Relaxed point defects in CuAu5Si (P4/mmm)

Each is one defect in a periodic cell, named by the atoms that it adds and removes. Nearby atoms may have rearranged, and its site needn't be the most stable one. Unless it was free, the lattice is the bulk crystal's, which may come from another functional.

One Cu vacancy (Au40Cu7Si8), relaxed in r2SCAN:
55
Lattice="0 -8.2892 6.8594 -8.2892 0 6.8594 -16.5784 -16.5784 13.7189" pbc="T T T"
Au -2.066 -4.141 4.907
Au -4.141 -2.066 4.907
Cu -8.289 -8.289 6.859
Cu -4.125 -8.289 6.859
Au -6.207 -6.207 6.859
Au -2.093 -6.196 6.859
Cu -8.289 -4.125 6.859
Cu -4.145 -4.145 6.859
Au -6.196 -2.093 6.859
Au -8.289 -10.357 8.791
Au -4.148 -10.355 8.812
Au -10.357 -8.289 8.791
Au -6.221 -8.289 8.791
Au -8.289 -6.221 8.791
Au -10.355 -4.148 8.812
Si -10.347 -10.347 10.307
Si -6.232 -10.347 10.307
Si -10.347 -6.232 10.307
Si -6.232 -6.232 10.307
Au -10.355 -12.437 11.767
Au -6.223 -12.437 11.767
Au -12.437 -10.355 11.767
Au -8.289 -10.363 11.806
Au -10.363 -8.289 11.806
Au -6.215 -8.289 11.806
Au -12.437 -6.223 11.767
Au -8.289 -6.215 11.806
Cu -12.453 -16.578 13.719
Au -14.485 -14.485 13.719
Au -10.372 -14.496 13.719
Cu -16.578 -12.453 13.719
Cu -12.434 -12.434 13.719
Au -14.496 -10.372 13.719
Au -10.382 -10.382 13.719
Au -16.578 -18.653 15.631
Au -18.653 -16.578 15.631
Au -14.504 -16.578 15.631
Au -16.578 -14.504 15.631
Au -12.43 -18.645 15.671
Au -12.43 -14.512 15.671
Au -18.645 -12.43 15.671
Au -14.512 -12.43 15.671
Si -18.636 -18.636 17.131
Si -14.521 -18.636 17.131
Si -18.636 -14.521 17.131
Si -14.521 -14.521 17.131
Au -14.512 -20.72 18.626
Au -16.578 -18.647 18.647
Au -18.647 -16.578 18.647
Au -14.51 -16.578 18.647
Au -20.72 -14.512 18.626
Au -16.578 -14.51 18.647
Au -18.661 -18.661 20.578
Au -20.727 -22.801 22.531
Au -22.801 -20.727 22.531

One Au vacancy (Au39Cu8Si8), relaxed in r2SCAN:
55
Lattice="0 -8.2892 6.8594 -8.2892 0 6.8594 -16.5784 -16.5784 13.7189" pbc="T T T"
Si -2.072 -2.072 3.43
Au -2.079 -4.159 4.912
Au -4.159 -2.079 4.912
Cu -8.261 -8.261 6.859
Cu -4.173 -8.261 6.859
Au -6.217 -6.217 6.859
Au -2.211 -6.217 6.859
Cu -8.261 -4.173 6.859
Cu -4.173 -4.173 6.859
Au -6.217 -2.211 6.859
Au -8.275 -10.355 8.807
Au -4.159 -10.355 8.807
Au -10.355 -8.275 8.807
Au -10.355 -4.159 8.807
Au -6.217 -8.245 8.891
Au -8.245 -6.217 8.891
Si -10.362 -10.362 10.289
Si -6.217 -10.362 10.289
Si -10.362 -6.217 10.289
Au -6.217 -12.478 11.687
Au -12.478 -6.217 11.687
Au -10.355 -12.448 11.771
Au -12.448 -10.355 11.771
Au -8.275 -10.368 11.771
Au -10.368 -8.275 11.771
Au -10.223 -14.506 13.719
Cu -12.358 -12.358 13.719
Au -10.362 -10.362 13.719
Au -14.506 -10.223 13.719
Cu -8.365 -8.365 13.719
Au -14.506 -16.55 15.443
Au -16.55 -14.506 15.443
Au -12.462 -14.506 15.443
Au -14.506 -12.462 15.443
Au -16.564 -18.657 15.667
Au -12.448 -18.657 15.667
Au -18.657 -16.564 15.667
Au -18.657 -12.448 15.667
Si -14.506 -14.506 16.92
Si -14.506 -18.651 17.149
Si -18.651 -14.506 17.149
Au -14.506 -16.534 18.547
Au -16.534 -14.506 18.547
Au -16.564 -18.644 18.631
Au -18.644 -16.564 18.631
Au -14.506 -20.752 18.854
Au -20.752 -14.506 18.854
Cu -16.655 -20.647 20.578
Au -18.651 -18.651 20.578
Cu -20.647 -16.655 20.578
Au -20.767 -22.795 22.61
Au -22.795 -20.767 22.61
Si -22.795 -22.795 24.237
Au -22.795 -24.839 25.713
Au -24.839 -22.795 25.713

One Si vacancy (Au40Cu8Si7), relaxed in r2SCAN:
55
Lattice="0 -8.2892 6.8594 -8.2892 0 6.8594 -16.5784 -16.5784 13.7189" pbc="T T T"
Si -2.072 -2.072 3.43
Au -2.089 -4.151 4.927
Au -4.151 -2.089 4.927
Cu -8.264 -8.264 6.848
Cu -4.169 -8.264 6.848
Au -6.217 -6.217 6.846
Cu -8.264 -4.169 6.848
Cu -4.169 -4.169 6.848
Au -2.072 -6.217 6.859
Au -6.217 -2.072 6.859
Au -8.283 -10.378 8.791
Au -4.151 -10.378 8.791
Au -10.378 -8.283 8.791
Au -6.217 -8.306 8.811
Au -8.306 -6.217 8.811
Au -10.378 -4.151 8.791
Si -10.362 -10.362 10.289
Si -6.217 -10.437 10.289
Si -10.437 -6.217 10.289
Si -6.217 -6.217 10.289
Au -6.217 -12.508 11.728
Au -12.508 -6.217 11.728
Au -10.345 -12.44 11.787
Au -8.283 -10.378 11.787
Au -12.44 -10.345 11.787
Au -10.378 -8.283 11.787
Au -6.217 -8.306 11.767
Au -8.306 -6.217 11.767
Cu -16.554 -16.554 13.73
Cu -12.459 -16.554 13.73
Au -14.506 -14.506 13.732
Au -10.362 -14.506 13.719
Cu -16.554 -12.459 13.73
Cu -12.459 -12.459 13.73
Au -14.506 -10.362 13.719
Au -10.362 -10.362 13.719
Au -16.572 -18.634 15.651
Au -12.44 -18.634 15.651
Au -18.634 -16.572 15.651
Au -14.506 -16.504 15.709
Au -16.504 -14.506 15.709
Au -12.508 -14.506 15.709
Au -14.506 -12.508 15.709
Au -18.634 -12.44 15.651
Si -14.506 -18.575 17.149
Si -18.575 -14.506 17.149
Au -14.506 -20.706 18.627
Au -16.572 -18.634 18.646
Au -18.634 -16.572 18.646
Au -14.506 -16.504 18.588
Au -20.706 -14.506 18.627
Au -16.504 -14.506 18.588
Au -18.651 -18.651 20.578
Au -20.706 -22.795 22.53
Au -22.795 -20.706 22.53
